Relaxed point defects in Ta4C2N (R-3m)

Each is one defect in a periodic cell, named by the atoms that it adds and removes. Nearby atoms may have rearranged, and its site needn't be the most stable one. Unless it was free, the lattice is the bulk crystal's, which may come from another functional.

Ca in place of one C atom (C17CaN9Ta36), relaxed in r2SCAN:
63
Lattice="-1.5682 -0.9054 -10.0357 -7.841 0.9054 10.0357 10.9774 6.3378 -20.0715" pbc="T T T"
Ta 9.822 5.671 -26.349
Ca 7.847 4.53 -26.041
Ta 6.225 3.594 -23.805
C 4.691 4.538 -22.659
C 7.851 4.533 -22.695
Ta 4.706 2.717 -21.474
Ta 6.291 5.419 -21.456
Ta 3.139 5.425 -21.429
Ta 9.403 5.429 -21.416
N 6.286 3.629 -20.112
N 4.716 6.325 -20.099
Ta 4.709 4.511 -18.742
Ta 7.959 4.595 -18.682
C 3.191 5.39 -17.587
C 6.228 5.39 -17.587
C 4.709 2.719 -17.492
Ta 3.125 3.636 -16.343
Ta 6.301 3.638 -16.343
Ta 4.71 6.374 -16.321
Ta 7.444 6.575 -16.315
Ta 0 1.771 -13.773
Ta 3.134 1.81 -13.833
Ta 1.618 4.5 -13.765
Ta 4.706 4.532 -13.831
C 4.705 2.716 -12.655
C 0.002 0.001 -12.596
C -1.565 2.698 -12.623
C 1.575 2.702 -12.617
C 3.152 5.443 -12.617
Ta -1.574 0.911 -11.394
Ta 1.576 0.91 -11.411
Ta -0.003 3.644 -11.42
Ta 3.151 3.63 -11.417
N -1.553 -0.897 -10.054
N -0.005 1.827 -10.063
N 3.153 1.82 -10.066
N 1.576 4.506 -10.064
N 4.695 4.532 -10.068
Ta -0.005 -0.003 -8.736
Ta -1.58 2.728 -8.707
Ta 1.57 2.727 -8.739
Ta 4.721 2.726 -8.709
Ta 3.023 5.5 -8.639
C -1.578 0.974 -7.551
C -0.059 3.604 -7.551
C 3.204 3.602 -7.551
C 1.575 0.909 -7.543
Ta -3.129 1.794 -6.307
Ta 0.034 1.797 -6.285
Ta 3.116 1.799 -6.283
Ta 1.575 4.064 -6.279
Ta -1.563 2.715 -3.796
Ta -6.307 0.019 -3.738
Ta 0.033 0.019 -3.731
Ta -3.134 0.056 -3.729
C -4.713 0.918 -2.582
C -1.551 0.914 -2.581
Ta -3.122 1.82 -1.381
N -3.151 0.017 -0.029
N -1.569 2.705 -0.033
Ta -4.695 0.901 1.297
Ta -1.567 0.773 1.397
C -3.119 1.879 2.485

Ca in place of one N atom (C18CaN8Ta36), relaxed in r2SCAN:
63
Lattice="-1.5682 -0.9054 -10.0357 -7.841 0.9054 10.0357 10.9774 6.3378 -20.0715" pbc="T T T"
Ta 9.387 5.419 -26.289
Ta 6.295 3.634 -23.919
C 4.791 4.484 -22.791
C 7.854 4.534 -22.647
Ta 4.706 2.717 -21.449
Ta 6.264 5.428 -21.441
Ta 9.401 5.428 -21.36
N 6.262 3.615 -20.069
N 4.674 6.332 -20.055
N 7.778 6.333 -20.061
Ta 7.843 4.528 -18.71
Ta 4.678 4.552 -18.704
C 4.705 2.716 -17.499
C 6.275 5.43 -17.488
C 9.409 5.432 -17.478
C 3.129 5.414 -17.404
Ta 3.139 3.611 -16.291
Ta 6.264 3.617 -16.332
Ta 7.843 6.336 -16.297
Ta 4.756 6.313 -16.229
Ta 4.696 4.476 -13.868
Ta 0.005 1.82 -13.826
Ta 3.106 1.793 -13.804
Ta 1.56 4.516 -13.804
C -1.562 2.813 -12.755
C 3.112 5.38 -12.653
C -0.034 -0.02 -12.553
C 1.547 2.709 -12.636
C 4.672 2.697 -12.626
Ta 4.817 5.959 -11.531
Ta 1.578 0.911 -11.425
Ta -0.008 3.616 -11.405
Ta 3.091 3.594 -11.398
Ca -0.812 -0.469 -10.293
N -0.02 1.787 -10.02
N 3.11 1.795 -10.003
N 4.717 4.433 -10.022
N 1.533 4.475 -10.025
Ta -1.56 2.68 -8.668
Ta 4.714 2.722 -8.681
Ta 3.102 5.42 -8.709
Ta 1.562 2.705 -8.647
Ta 0.134 0.077 -8.295
C -0.001 3.624 -7.452
C -1.588 0.908 -7.369
C 3.136 3.629 -7.446
C 1.658 0.957 -7.288
Ta -3.144 1.818 -6.255
Ta 1.568 4.53 -6.262
Ta 3.168 1.829 -6.21
Ta 0.004 1.868 -6.193
Ta -6.262 -0.001 -3.79
Ta -3.15 -0.002 -3.769
Ta -1.616 2.734 -3.832
Ta -0.009 -0.006 -3.701
C -4.721 0.89 -2.6
C -1.626 0.911 -2.617
Ta -0.271 2.098 -1.496
Ta -3.183 1.785 -1.362
N -1.643 2.774 0.014
Ta -1.597 0.882 1.327
Ta -4.718 0.905 1.389
C -3.13 1.806 2.59
